Relaxed point defects in In2S3 (I41/amd)

Each is one defect in a periodic cell, named by the atoms that it adds and removes. Nearby atoms may have rearranged, and its site needn't be the most stable one. Unless it was free, the lattice is the bulk crystal's, which may come from another functional.

Ti in place of one In atom (In31S48Ti, atomic moments summing to 0.9 μB), relaxed in HSE06:
80
Lattice="-7.6751 -7.6751 0 7.6751 -7.6751 0 -3.8375 -3.8375 16.3348" pbc="T T T"
S -1.877 -5.741 0.004
S 1.875 -5.74 0.002
S -1.796 -1.835 0.011
S 1.793 -1.835 0.008
In -3.874 -9.586 1.463
In 3.869 -9.587 1.464
S 0 -15.309 2.454
S 0.001 -11.68 2.519
S 0 -7.558 2.507
S 0 -3.941 2.521
In -1.779 -13.493 2.642
In 1.781 -13.493 2.638
In -1.789 -5.742 2.66
In 1.788 -5.743 2.657
S -3.83 -11.678 2.82
S -3.838 -7.507 2.839
S 3.839 -7.507 2.839
S -3.847 -4.003 2.822
S -2.085 -13.436 5.295
S -5.589 -5.759 5.294
S -2.089 -5.755 5.303
S 2.088 -5.756 5.301
In -3.832 -11.375 5.468
In 3.83 -11.374 5.473
In -3.843 -7.805 5.495
In 3.84 -7.807 5.492
S -5.651 -9.596 5.632
S -2.024 -9.587 5.633
S 2.02 -9.588 5.633
S 5.649 -9.595 5.634
In 0.001 -13.441 6.665
In -0.001 -5.762 6.667
S -3.836 -11.47 8.131
S 3.834 -11.466 8.135
S -3.838 -7.722 8.146
S 3.837 -7.722 8.143
S -7.675 -11.467 8.177
S 0 -11.468 8.174
In -5.755 -9.598 8.158
In -1.919 -9.595 8.159
In 1.917 -9.591 8.16
S -7.672 -7.725 8.187
S -0.002 -7.721 8.19
In -1.92 -1.92 8.16
In -3.837 -13.429 9.654
In -3.839 -5.751 9.656
S -9.485 -9.595 10.685
S -5.858 -9.602 10.686
S -1.815 -9.604 10.685
S 1.811 -9.593 10.686
In -7.676 -11.384 10.827
In 0.005 -11.385 10.824
In -7.667 -7.817 10.851
In -0.009 -7.816 10.854
S -5.926 -13.435 11.019
S -1.749 -13.435 11.019
S 1.751 -13.43 11.027
S -1.754 -5.754 11.026
S 0.007 -15.185 13.499
S -7.678 -11.682 13.482
S -0.001 -11.682 13.481
S -0.008 -7.51 13.501
In -5.627 -13.446 13.662
In -2.051 -13.447 13.661
In -5.62 -5.693 13.682
In -2.06 -5.694 13.678
S -3.84 -15.249 13.799
S -3.839 -11.629 13.809
S -3.84 -7.507 13.802
S -3.839 -3.878 13.868
In -7.709 -9.602 14.856
In 0.035 -9.603 14.858
S -5.632 -17.352 16.312
S -2.044 -17.352 16.309
In -3.84 -15.372 16.326
S -5.716 -13.447 16.318
S -1.962 -13.447 16.316
In -3.838 -11.512 16.325
In -3.84 -7.651 16.329
Ti -3.837 -3.837 16.33

Ti in place of one In atom (In31S48Ti, charge -1, atomic moments summing to 1.6 μB), loosely relaxed in HSE06:
80
Lattice="-7.6751 -7.6751 0 7.6751 -7.6751 0 -3.8375 -3.8375 16.3348" pbc="T T T"
S -1.812 -13.495 0.006
In -0.001 -7.675 -0.002
S -1.871 -5.748 0.006
S 1.87 -5.748 0.007
In -0.001 -3.793 0.003
S -1.815 -1.858 0
In -3.884 -9.597 1.452
In 3.877 -9.597 1.458
S -0.007 -15.244 2.548
S 0.009 -11.618 2.523
S -0.005 -7.574 2.524
S 0.003 -3.943 2.538
In 1.756 -13.483 2.644
In 1.786 -5.758 2.649
In -1.755 -13.469 2.652
In -1.787 -5.749 2.65
S -3.832 -11.683 2.841
S -3.827 -7.517 2.849
S -3.841 -4.008 2.841
S 3.817 -7.519 2.854
S -2.097 -13.424 5.325
S -2.085 -5.753 5.308
S 2.083 -5.756 5.31
S -5.581 -5.749 5.324
In -3.832 -11.374 5.472
In 3.828 -11.374 5.473
In -3.845 -7.8 5.485
In 3.836 -7.806 5.484
S -5.649 -9.595 5.643
S -2.026 -9.583 5.645
S 2.017 -9.588 5.643
S 5.647 -9.596 5.644
In 0 -13.436 6.668
In -0.002 -5.76 6.67
S -3.839 -11.467 8.142
S 3.837 -11.464 8.145
S -3.839 -7.723 8.146
S 3.837 -7.72 8.146
S -7.676 -11.469 8.185
S 0 -11.466 8.185
In -5.757 -9.597 8.165
In -1.92 -9.594 8.165
In 1.919 -9.593 8.165
S -7.676 -7.726 8.186
S 0.001 -7.723 8.189
In -1.92 -1.92 8.165
In -3.838 -13.429 9.662
In -3.839 -5.754 9.664
S -9.485 -9.593 10.687
S -5.856 -9.601 10.687
S -1.812 -9.607 10.685
S 1.81 -9.595 10.687
In -7.675 -11.384 10.848
In 0.006 -11.39 10.846
In -7.666 -7.815 10.858
In -0.007 -7.816 10.86
S -5.922 -13.434 11.021
S -1.754 -13.437 11.022
S 1.742 -13.441 11.007
S -1.742 -5.765 11.007
S 0.002 -15.181 13.491
S -7.657 -11.671 13.478
S -0.012 -11.672 13.482
S -0.008 -7.506 13.49
In -5.626 -13.432 13.682
In -2.052 -13.441 13.68
In -5.595 -5.705 13.688
In -2.086 -5.72 13.679
S -3.843 -15.246 13.793
S -3.834 -11.617 13.808
S -3.849 -7.57 13.809
S -3.832 -3.944 13.783
In -7.717 -9.592 14.873
In 0.045 -9.592 14.878
S -2.025 -17.331 16.331
In -3.839 -15.396 16.329
S -5.708 -13.441 16.324
S -1.969 -13.441 16.325
S -2.028 -5.695 16.324
Ti -3.838 -3.838 16.333

Ru in place of one In atom (In31RuS48, charge -1), loosely relaxed in r2SCAN:
80
Lattice="-7.6751 -7.6751 0 7.6751 -7.6751 0 -3.8375 -3.8375 16.3348" pbc="T T T"
S -1.856 -13.422 0.027
In 0.015 -11.495 0.012
S 1.89 -9.59 0.011
In -7.661 -7.675 0.024
In -0.009 -7.673 0.031
S 1.858 -5.745 0.022
In -0.012 -3.818 0.003
S -1.885 -1.913 0.002
S 1.885 -13.408 0.054
S -1.882 -5.73 0.057
In -3.843 -9.59 1.493
In 3.847 -9.662 1.582
S -0.019 -11.577 2.547
S 0.026 -3.896 2.541
S 0.019 -15.232 2.559
S -0.018 -7.549 2.564
In -1.78 -13.421 2.701
In 1.803 -13.383 2.743
In -1.8 -5.696 2.746
In 1.783 -5.741 2.698
S -3.836 -11.676 2.847
S -3.837 -7.522 2.828
S 3.84 -7.492 2.803
S -3.836 -3.968 3.107
S -2.076 -13.455 5.322
S 2.075 -5.778 5.321
In 3.836 -7.912 5.431
S -5.478 -5.685 5.351
S -2.196 -5.683 5.352
In -3.838 -11.393 5.502
In -3.835 -7.825 5.471
Ru -3.838 -3.87 5.537
S 2.174 -9.841 5.606
S 5.499 -9.839 5.607
S -5.68 -9.607 5.609
S -1.995 -9.609 5.613
In 0.057 -13.408 6.63
In -0.057 -5.732 6.634
S 3.836 -11.464 7.939
In 1.924 -9.613 8.12
S -7.681 -7.726 8.142
S -3.84 -7.736 8.148
S 0.003 -7.727 8.143
S 3.833 -7.707 8.117
In -1.932 -1.933 8.119
S -7.649 -11.479 8.195
S -3.84 -11.458 8.155
S -0.03 -11.483 8.192
In -5.766 -9.591 8.151
In -1.915 -9.592 8.154
In -3.844 -5.694 9.548
In -3.834 -13.452 9.635
S -9.528 -9.59 10.679
S -5.863 -9.58 10.703
S -1.815 -9.584 10.704
S 1.851 -9.592 10.682
In -7.697 -11.362 10.835
In 0.02 -11.367 10.83
In -7.697 -7.799 10.8
In 0.019 -7.805 10.801
S -5.923 -13.419 11.02
S -1.753 -13.418 11.025
S 1.769 -13.416 10.989
S -1.772 -5.741 10.983
S 0.002 -15.181 13.475
S -7.682 -11.664 13.489
S 0.006 -11.667 13.49
S -0.002 -7.509 13.472
In -2.064 -5.754 13.632
In -5.618 -13.427 13.656
In -2.042 -13.427 13.677
In -5.625 -5.746 13.656
S -3.827 -15.253 13.799
S -3.831 -11.598 13.819
S -3.851 -7.58 13.786
S -3.84 -3.917 13.809
In -7.673 -9.581 14.862
In 0.003 -9.585 14.864
S -5.713 -13.428 16.31
S -1.96 -5.754 16.298

Ru in place of one In atom (In31RuS48, charge +1, atomic moments summing to 1.7 μB), relaxed in r2SCAN:
80
Lattice="-7.6751 -7.6751 0 7.6751 -7.6751 0 -3.8375 -3.8375 16.3348" pbc="T T T"
S -1.709 -13.585 0.004
S 1.707 -13.585 0.006
S -1.903 -5.727 0.02
S 1.899 -5.725 0.02
In -0.004 -3.832 0.001
Ru -0.002 -0.001 -0.001
In -3.919 -9.551 1.445
In 3.916 -9.547 1.447
S 0 -15.304 2.327
S 0 -7.586 2.517
S -0.002 -3.921 2.542
S 0 -11.654 2.551
In -1.829 -13.417 2.668
In 1.831 -13.416 2.667
In -1.779 -5.746 2.681
In 1.776 -5.745 2.679
S -3.852 -11.654 2.795
S -3.855 -7.491 2.833
S 3.856 -7.489 2.834
S -3.823 -3.977 2.794
S -2.078 -13.434 5.295
S -5.597 -5.76 5.296
S -2.09 -5.754 5.309
S 2.09 -5.755 5.309
In -3.841 -11.369 5.479
In 3.841 -11.37 5.478
In -3.84 -7.806 5.499
In 3.839 -7.806 5.501
S -5.665 -9.586 5.615
S -2.017 -9.59 5.618
S 2.017 -9.591 5.619
S 5.665 -9.588 5.618
In 0 -13.43 6.679
In 0 -5.758 6.675
S -3.835 -11.467 8.137
S 3.834 -11.467 8.136
S -3.842 -7.727 8.144
S 3.839 -7.724 8.144
S -7.678 -11.463 8.188
S 0.003 -11.46 8.187
In -5.757 -9.598 8.164
In -1.92 -9.594 8.165
In 1.92 -9.59 8.166
S -7.672 -7.723 8.195
S -0.003 -7.723 8.194
In -1.919 -1.919 8.164
In -3.839 -13.43 9.657
In -3.838 -5.758 9.652
S -9.499 -9.601 10.71
S -5.858 -9.598 10.711
S -1.822 -9.6 10.712
S 1.826 -9.603 10.715
In -7.677 -11.385 10.832
In 0.001 -11.383 10.833
In -7.68 -7.817 10.854
In 0.001 -7.82 10.853
S -5.928 -13.436 11.024
S -1.749 -13.434 11.024
S 1.759 -13.427 11.036
S -1.761 -5.756 11.036
S -0.017 -15.212 13.538
S -7.694 -11.7 13.499
S 0.016 -11.699 13.499
S 0.012 -7.535 13.537
In -5.616 -13.445 13.652
In -2.062 -13.445 13.652
In -5.668 -5.771 13.663
In -2.011 -5.771 13.663
S -3.839 -15.271 13.786
S -3.84 -11.604 13.81
S -3.839 -7.535 13.778
S -3.838 -3.884 14.004
In -7.756 -9.642 14.885
In 0.078 -9.639 14.887
In -3.838 -15.358 16.328
S -5.74 -13.465 16.312
S -1.936 -13.466 16.313
In -3.838 -11.516 16.331
S -5.547 -5.605 16.326
S -2.132 -5.606 16.327

Ru in place of one In atom (In31RuS48, charge +3), loosely relaxed in r2SCAN:
80
Lattice="-7.6751 -7.6751 0 7.6751 -7.6751 0 -3.8375 -3.8375 16.3348" pbc="T T T"
S -1.706 -13.533 0.028
In 0.045 -11.45 0.005
S -1.938 -5.718 0.043
S 1.867 -5.636 0.076
In -0.173 -3.787 0.12
S -6.204 -9.183 0.654
In 3.902 -9.517 1.436
In -3.685 -9.457 1.547
S -7.254 -8.178 2.098
S -0.013 -7.633 2.5
S 0.011 -11.791 2.571
In -5.757 -5.787 2.611
S -0.043 -3.957 2.625
In -2.049 -13.163 2.689
In 1.733 -5.813 2.717
S -3.966 -11.547 2.823
S 3.912 -7.442 2.817
In -1.77 -5.775 2.761
S -3.824 -3.956 2.754
S -3.777 -7.457 2.911
S -5.608 -5.781 5.247
S -2.094 -13.414 5.282
S 2.098 -5.753 5.303
S -2.099 -5.747 5.349
In 3.824 -11.353 5.433
In 3.851 -7.807 5.512
In -3.874 -11.353 5.565
S -5.683 -9.569 5.632
S -2.03 -9.6 5.627
S 2.013 -9.577 5.569
S 5.666 -9.588 5.578
In -3.844 -7.799 5.585
In 0.003 -13.43 6.656
In 0.008 -5.759 6.684
S 3.824 -11.475 8.087
In 1.929 -9.61 8.127
S 3.846 -7.74 8.139
In -1.921 -1.945 8.13
S -7.664 -11.454 8.172
S -3.84 -11.45 8.174
S 0.012 -11.472 8.171
In -5.771 -9.58 8.184
In -1.893 -9.608 8.17
S -7.695 -7.726 8.176
S -3.842 -7.748 8.178
S 0.026 -7.745 8.168
In -3.83 -13.448 9.64
In -3.89 -5.737 9.607
S -9.522 -9.632 10.694
S -5.873 -9.577 10.74
S -1.788 -9.588 10.719
S 1.875 -9.638 10.694
In -7.664 -11.37 10.801
In 0.015 -11.382 10.816
In 0.078 -7.862 10.803
In -7.73 -7.826 10.816
S -1.734 -5.777 10.897
S 1.747 -13.452 11.034
S -5.93 -13.439 11.011
S -1.748 -13.433 11.023
In -1.929 -5.85 13.372
S -0.036 -15.231 13.52
S -7.713 -11.745 13.53
S 0.005 -11.68 13.492
S 0.053 -7.554 13.529
In -5.589 -13.429 13.597
In -2.057 -13.391 13.634
In -5.735 -5.862 13.614
S -3.823 -15.244 13.797
S -3.845 -11.556 13.789
S -3.732 -7.497 13.924
S -3.811 -4.109 13.982
In -0.008 -9.655 14.907
In -7.757 -9.641 14.869
S 2.066 -13.179 16.247
Ru 3.761 -11.382 16.157
S -2.173 -17.396 16.295
S -5.712 -13.445 16.283
S -1.951 -13.407 16.31
In -3.822 -11.439 16.304

Ru in place of one In atom (In31RuS48, atomic moments summing to 0.9 μB), loosely relaxed in r2SCAN:
80
Lattice="-7.6751 -7.6751 0 7.6751 -7.6751 0 -3.8375 -3.8375 16.3348" pbc="T T T"
S -1.863 -13.418 0.031
In 0.011 -11.497 0.016
S 1.886 -9.59 0.012
In -7.667 -7.67 0.027
In -0.004 -7.668 0.033
S 1.855 -5.739 0.036
In -0.023 -3.821 0.011
S -1.886 -1.914 0.002
S 1.887 -13.407 0.065
S -1.89 -5.734 0.059
In -3.842 -9.588 1.484
In 3.841 -9.637 1.57
S 0.011 -15.233 2.572
S -0.012 -11.578 2.557
S -0.013 -7.556 2.579
S -0.016 -3.907 2.562
In -1.781 -13.412 2.691
In 1.785 -13.394 2.729
In -1.803 -5.73 2.724
In 1.769 -5.729 2.696
S -3.837 -7.506 2.839
S 3.832 -7.492 2.832
S -3.846 -11.672 2.852
S -3.85 -3.949 3.104
S -2.065 -13.466 5.322
S 2.071 -5.802 5.325
S -5.482 -5.677 5.345
In 3.838 -7.882 5.426
S -2.19 -5.666 5.373
Ru 3.841 -11.506 5.538
In -3.837 -11.408 5.495
In -3.855 -7.833 5.468
S 2.15 -9.85 5.559
S 5.505 -9.819 5.601
S -5.672 -9.618 5.617
S -2.016 -9.6 5.611
In 0.054 -13.404 6.646
In -0.045 -5.728 6.657
S 3.865 -11.475 7.945
S -3.825 -11.459 8.138
In 1.933 -9.609 8.121
S -3.835 -7.75 8.125
S -7.683 -7.731 8.137
S 0.026 -7.742 8.132
S 3.831 -7.733 8.091
In -1.906 -1.927 8.125
S -7.655 -11.468 8.199
S 0.012 -11.463 8.182
In -5.757 -9.601 8.162
In -1.902 -9.595 8.152
In -3.833 -13.452 9.625
In -3.842 -5.727 9.559
S -9.523 -9.588 10.666
S -5.875 -9.577 10.703
S -1.795 -9.579 10.694
S 1.86 -9.597 10.667
In -7.696 -11.368 10.849
In 0.026 -11.37 10.843
In -7.698 -7.789 10.81
In 0.03 -7.8 10.808
S -5.914 -13.427 11.005
S -1.754 -13.42 11.008
S 1.771 -13.412 10.981
S -1.77 -5.745 10.976
S -0.002 -15.18 13.475
S -7.683 -11.669 13.488
S 0.003 -11.665 13.489
S -0.002 -7.509 13.471
In -2.065 -5.76 13.634
In -5.618 -13.43 13.652
In -2.045 -13.427 13.671
In -5.627 -5.745 13.654
S -3.828 -15.252 13.806
S -3.834 -11.602 13.823
S -3.856 -7.577 13.798
S -3.839 -3.924 13.816
In -7.679 -9.582 14.856
In -0.004 -9.582 14.866
S -5.708 -13.422 16.311
S -1.974 -5.755 16.31

Ru in place of one In atom (In31RuS48, charge +2, atomic moments summing to 2.5 μB), loosely relaxed in r2SCAN:
80
Lattice="-7.6751 -7.6751 0 7.6751 -7.6751 0 -3.8375 -3.8375 16.3348" pbc="T T T"
S -1.713 -13.613 0.019
S 1.712 -13.611 0.019
In 0.002 -11.486 0.02
S -1.913 -5.728 0.017
S 1.909 -5.726 0.017
Ru -0.002 -0.001 0.002
In -3.913 -9.55 1.466
In 3.911 -9.547 1.467
S 0.001 -15.287 2.333
S 0 -11.665 2.548
S 0.001 -7.573 2.515
S 0 -3.88 2.501
In -1.848 -13.414 2.703
In 1.851 -13.414 2.7
In -1.775 -5.733 2.681
In 1.775 -5.733 2.68
S -3.858 -11.656 2.793
S -3.853 -7.487 2.83
S 3.854 -7.486 2.832
S -3.816 -3.979 2.791
S -2.08 -13.431 5.302
S -5.593 -5.758 5.302
S -2.086 -5.749 5.297
S 2.09 -5.748 5.297
In -3.85 -11.364 5.492
In 3.85 -11.369 5.487
In -3.839 -7.807 5.508
In 3.838 -7.805 5.512
S -5.668 -9.582 5.619
S -2.021 -9.592 5.62
S 2.023 -9.594 5.619
S 5.665 -9.584 5.621
In 0.001 -13.433 6.683
In 0.002 -5.759 6.67
S -3.837 -11.459 8.142
S 3.836 -11.461 8.134
S -3.841 -7.736 8.146
S 3.836 -7.73 8.148
S -7.675 -11.468 8.181
S 0.004 -11.464 8.181
In -9.589 -9.595 8.169
In -5.764 -9.597 8.171
In -1.913 -9.595 8.17
In 1.916 -9.593 8.171
S -7.674 -7.72 8.194
S -0.001 -7.721 8.184
In -3.839 -5.758 9.641
In -3.841 -13.43 9.654
S -9.511 -9.606 10.719
S -5.852 -9.594 10.723
S -1.828 -9.597 10.723
S 1.839 -9.607 10.724
In -7.675 -11.379 10.816
In 0 -11.376 10.818
In -7.689 -7.825 10.839
In 0.01 -7.83 10.833
S -5.929 -13.442 11.032
S -1.753 -13.439 11.032
S 1.753 -13.43 11.025
S -1.758 -5.758 11.026
S -0.023 -15.212 13.536
S -7.694 -11.701 13.495
S 0.014 -11.701 13.496
S 0.017 -7.536 13.533
In -5.69 -5.774 13.631
In -1.991 -5.774 13.629
In -5.618 -13.458 13.651
In -2.063 -13.457 13.651
S -3.84 -15.307 13.83
S -3.841 -11.62 13.814
S -3.84 -7.523 13.784
S -3.841 -3.903 14.004
In -7.752 -9.641 14.864
In 0.074 -9.639 14.865
S -5.747 -13.464 16.317
S -1.928 -13.463 16.316
In -3.839 -11.514 16.332
In -3.841 -7.705 16.312
S -5.552 -5.578 16.314
S -2.128 -5.576 16.314

Ru in place of one In atom (In31RuS48, charge -3, atomic moments summing to 1.8 μB), relaxed in r2SCAN:
80
Lattice="-7.6751 -7.6751 0 7.6751 -7.6751 0 -3.8375 -3.8375 16.3348" pbc="T T T"
In 0.001 -15.326 0.018
In 0.004 -11.538 0.015
S -1.876 -5.757 0.012
S 1.873 -5.759 0.015
S -1.882 -13.432 0.07
S 1.883 -13.432 0.079
In -3.83 -9.592 1.487
In 3.845 -9.596 1.488
S -0.007 -7.583 2.524
S -0.005 -3.933 2.525
S -0.005 -15.269 2.562
S -0.007 -11.596 2.561
In -1.799 -5.757 2.696
In 1.792 -5.759 2.694
In -1.781 -13.433 2.814
In 1.773 -13.432 2.824
S -3.848 -11.682 2.825
S -3.836 -7.504 2.824
S 3.828 -7.508 2.827
S -3.836 -4.009 2.824
S -2.072 -5.757 5.324
S 2.069 -5.755 5.32
S -2.033 -13.431 5.403
S -5.648 -5.757 5.418
In -3.772 -11.411 5.49
In 3.766 -11.412 5.493
In -3.909 -7.776 5.493
In 3.901 -7.774 5.492
S -5.657 -9.643 5.608
S 5.647 -9.641 5.609
S -2.025 -9.545 5.608
S 2.018 -9.544 5.609
Ru -0.012 -13.431 6.71
In 0 -5.757 6.68
S -3.864 -11.442 8.15
In -1.87 -17.205 8.157
S -7.68 -11.471 8.209
S 0 -11.506 8.17
S 3.86 -11.438 8.152
In -1.872 -9.658 8.157
In 1.863 -9.654 8.154
In -5.811 -9.534 8.153
S -7.672 -7.681 8.17
S -3.815 -7.749 8.152
S -0.007 -7.717 8.209
S 3.811 -7.747 8.151
In -3.828 -13.432 9.611
In -3.853 -5.756 9.61
S -9.519 -9.616 10.735
S -5.84 -9.617 10.73
S -1.844 -9.576 10.735
S 1.834 -9.573 10.73
In -0.004 -11.364 10.764
In -7.68 -7.826 10.765
In -7.68 -11.375 10.851
In -0.007 -7.817 10.853
S -5.913 -13.434 10.998
S -1.764 -13.434 10.993
S 1.758 -13.431 10.993
S -1.766 -5.755 11.001
S 0.005 -15.178 13.458
S -7.67 -11.69 13.499
S 0.002 -11.685 13.458
S 0.003 -7.496 13.498
In -5.608 -13.445 13.627
In -2.042 -13.446 13.626
In -5.624 -5.74 13.622
In -2.056 -5.739 13.635
S -3.828 -15.282 13.792
S -3.827 -11.604 13.77
S -3.835 -7.581 13.771
S -3.837 -3.905 13.794
In -7.706 -9.579 14.835
In 0.022 -9.609 14.834
S -5.701 -13.44 16.283
S -1.968 -13.438 16.29
In -3.838 -11.514 16.316
In -3.841 -7.678 16.316
S -1.972 -5.751 16.294
S -5.704 -5.748 16.28

Ru in place of one In atom (In31RuS48, charge -2, atomic moments summing to 2.5 μB), relaxed in r2SCAN:
80
Lattice="-7.6751 -7.6751 0 7.6751 -7.6751 0 -3.8375 -3.8375 16.3348" pbc="T T T"
In -0.001 -15.326 0.02
In 0.001 -11.537 0.017
S -1.873 -5.757 0.007
S 1.872 -5.758 0.005
S -1.881 -13.431 0.068
S 1.882 -13.432 0.065
In -3.84 -9.595 1.473
In 3.835 -9.593 1.473
S -0.001 -7.583 2.522
S 0.002 -3.935 2.522
S 0.001 -15.264 2.559
S 0.001 -11.6 2.557
In -1.794 -5.757 2.69
In 1.793 -5.761 2.687
In -1.777 -13.432 2.812
In 1.78 -13.432 2.809
S -3.846 -11.669 2.821
S -3.829 -7.52 2.821
S 3.831 -7.52 2.823
S -3.829 -3.993 2.822
S -2.071 -5.757 5.307
S 2.069 -5.755 5.306
S -2.045 -13.43 5.391
S -5.632 -5.756 5.389
In -3.774 -11.41 5.498
In 3.771 -11.412 5.5
In -3.905 -7.776 5.501
In 3.899 -7.774 5.503
S -5.653 -9.642 5.613
S 5.647 -9.641 5.618
S -2.026 -9.545 5.617
S 2.023 -9.545 5.615
Ru -0.003 -13.431 6.694
In -0.001 -5.757 6.665
In -1.871 -17.212 8.157
S -7.676 -11.481 8.198
S -0.003 -11.501 8.158
S -3.864 -11.449 8.157
S 3.856 -11.448 8.158
In -1.873 -9.652 8.157
In 1.865 -9.652 8.156
In -5.808 -9.536 8.155
S -7.676 -7.687 8.158
S -3.818 -7.739 8.159
S -0.004 -7.708 8.199
S 3.812 -7.74 8.159
In -3.828 -13.431 9.627
In -3.852 -5.756 9.627
In -0.002 -11.363 10.75
S -9.516 -9.617 10.725
S -5.839 -9.616 10.726
S -1.842 -9.575 10.726
S 1.835 -9.573 10.726
In -7.678 -7.827 10.75
In -7.677 -11.375 10.837
In -0.005 -7.817 10.839
S -5.919 -13.435 11.014
S -1.757 -13.434 11.006
S 1.753 -13.431 11.007
S -1.762 -5.756 11.015
S 0 -15.193 13.461
S -7.676 -11.676 13.5
S -0.004 -11.669 13.461
S -0.004 -7.512 13.501
In -5.62 -13.449 13.641
In -2.044 -13.448 13.632
In -5.634 -5.737 13.634
In -2.059 -5.737 13.641
S -3.835 -15.275 13.8
S -3.836 -11.617 13.779
S -3.843 -7.569 13.779
S -3.844 -3.911 13.802
In -7.699 -9.579 14.85
In 0.026 -9.609 14.852
S -5.701 -13.44 16.299
S -1.973 -13.439 16.294
In -3.838 -11.514 16.319
In -3.84 -7.677 16.32
S -5.704 -5.749 16.296
S -1.978 -5.75 16.299

Ru in place of one In atom (In31RuS48, charge +3), relaxed in HSE06:
80
Lattice="-7.6751 -7.6751 0 7.6751 -7.6751 0 -3.8375 -3.8375 16.3348" pbc="T T T"
S -1.845 -13.428 0.03
In 0.033 -11.507 0.04
S -1.843 -9.615 0.002
S 1.915 -9.606 0.03
In 0.03 -7.704 0.011
S -1.844 -5.745 0.02
In -0.045 -3.802 0.01
S -1.877 -1.895 0.033
S 1.852 -1.946 0.007
S 1.897 -13.4 0.109
In -7.64 -7.668 0.052
In -3.834 -9.622 1.471
In 3.85 -9.64 1.59
S 0.022 -7.563 2.542
S 0.011 -15.223 2.59
S -0.007 -11.582 2.579
In -1.802 -5.793 2.606
In 1.775 -5.724 2.587
S -0.038 -3.937 2.576
In -1.768 -13.411 2.652
In 1.769 -13.386 2.759
S -3.863 -7.521 2.792
S -3.843 -11.688 2.88
S 3.846 -7.487 2.863
S -3.758 -3.971 3.12
S -2.109 -13.494 5.329
S -2.271 -5.844 5.257
S 1.96 -5.68 5.304
In -3.872 -7.86 5.367
In 3.617 -7.562 5.433
S -5.508 -5.634 5.378
In -3.785 -11.351 5.474
S -1.731 -2.782 5.535
S 2.481 -9.783 5.587
S -5.664 -9.572 5.603
S -1.998 -9.583 5.648
Ru -3.568 -3.867 5.553
In -0.168 -5.993 6.505
In 0.02 -13.44 6.658
S -0.562 -3.422 7.067
S -3.769 -3.774 7.946
S -3.95 -11.438 8.106
In 1.833 -9.683 8.055
In -5.729 -9.338 8.089
S -3.816 -7.661 8.108
S 0.024 -7.745 8.144
S 3.787 -7.691 8.083
S -0.152 -15.464 8.174
S -0.039 -11.481 8.164
In -1.984 -9.619 8.18
In -2.218 -17.124 8.65
In -3.8 -5.709 9.632
In -3.813 -13.352 9.672
S -5.969 -9.678 10.55
S 1.866 -9.621 10.58
S -1.775 -9.562 10.681
In 0.024 -11.372 10.856
In 0.078 -7.816 10.863
In -7.636 -7.749 10.894
S -5.917 -13.417 11.01
S -1.731 -13.419 11.012
S 1.793 -13.414 10.985
S -9.51 -9.571 11.018
S -1.687 -5.701 10.957
In -7.702 -11.371 11.179
S 0.046 -15.157 13.498
S 0.024 -11.666 13.477
S 0.018 -7.506 13.469
S -7.647 -11.7 13.649
In -5.56 -13.498 13.701
In -2.021 -13.442 13.706
In -2.065 -5.796 13.708
In -5.597 -5.703 13.706
S -3.777 -15.282 13.833
S -3.817 -11.647 13.82
S -3.865 -7.564 13.796
S -3.789 -3.928 13.846
In 0.022 -9.59 14.867
In -7.688 -9.53 14.913
S -1.99 -9.566 16.331

Ru in place of one In atom (In31RuS48, charge +2, atomic moments summing to 0.9 μB), loosely relaxed in HSE06:
80
Lattice="-7.6751 -7.6751 0 7.6751 -7.6751 0 -3.8375 -3.8375 16.3348" pbc="T T T"
S -1.832 -13.432 0.018
In 0.035 -11.505 0.033
S 1.921 -9.611 0.03
In -7.638 -7.683 0.049
In 0.028 -7.706 0.016
S -1.842 -5.752 0.022
In -0.017 -3.82 0.003
S -1.868 -1.91 0.027
S 1.894 -13.407 0.096
In -3.826 -9.614 1.476
In 3.864 -9.658 1.595
S 0.018 -7.556 2.539
S 0.016 -3.935 2.536
S 0.037 -15.216 2.578
S -0.005 -11.587 2.569
In -1.783 -5.749 2.635
In 1.792 -5.735 2.587
In -1.759 -13.424 2.652
In 1.796 -13.369 2.754
S -3.841 -7.513 2.791
S -3.826 -11.696 2.865
S 3.865 -7.503 2.864
S -3.757 -3.979 3.13
S -2.096 -13.496 5.328
S -2.233 -5.827 5.277
S 1.989 -5.688 5.293
In -3.839 -7.854 5.373
S -5.506 -5.639 5.375
In -3.809 -11.365 5.47
In 3.66 -7.586 5.455
S 2.486 -9.764 5.615
S -5.661 -9.569 5.561
Ru -3.629 -3.906 5.593
S -2.004 -9.61 5.661
S -1.774 -2.674 5.724
In -0.14 -5.891 6.549
In 0.032 -13.428 6.658
S -0.524 -3.455 7.255
S 3.839 -11.468 7.988
In -5.805 -9.384 8.042
S -3.974 -11.437 8.104
In 1.824 -9.662 8.063
S -3.85 -7.686 8.107
S 0.003 -7.723 8.145
S 3.783 -7.684 8.109
S -0.163 -15.437 8.166
S -0.058 -11.472 8.17
In -2.002 -9.606 8.184
In 5.458 -9.501 8.565
In -3.819 -5.721 9.616
In -3.821 -13.358 9.666
S -5.976 -9.682 10.524
S 1.851 -9.607 10.591
S -1.79 -9.564 10.683
In 0.019 -11.367 10.846
In 0.06 -7.811 10.843
In -7.656 -7.759 10.858
S -5.934 -13.405 11.001
S -1.738 -13.412 11.012
S 1.779 -13.425 10.991
S -9.533 -9.563 10.968
S -1.702 -5.704 10.955
In -7.728 -11.354 11.153
S 0.04 -15.17 13.477
S 0.028 -11.671 13.468
S 0.024 -7.507 13.46
S -7.643 -11.691 13.631
In -5.564 -13.489 13.684
In -2.015 -13.44 13.706
In -2.051 -5.789 13.69
In -5.603 -5.718 13.701
S -3.777 -15.271 13.825
S -3.814 -11.648 13.824
S -3.849 -7.56 13.793
S -3.794 -3.943 13.841
In 0.036 -9.595 14.857
In -7.679 -9.533 14.912
S -5.683 -13.452 16.323
S -1.968 -9.589 16.313
S -1.964 -5.777 16.321
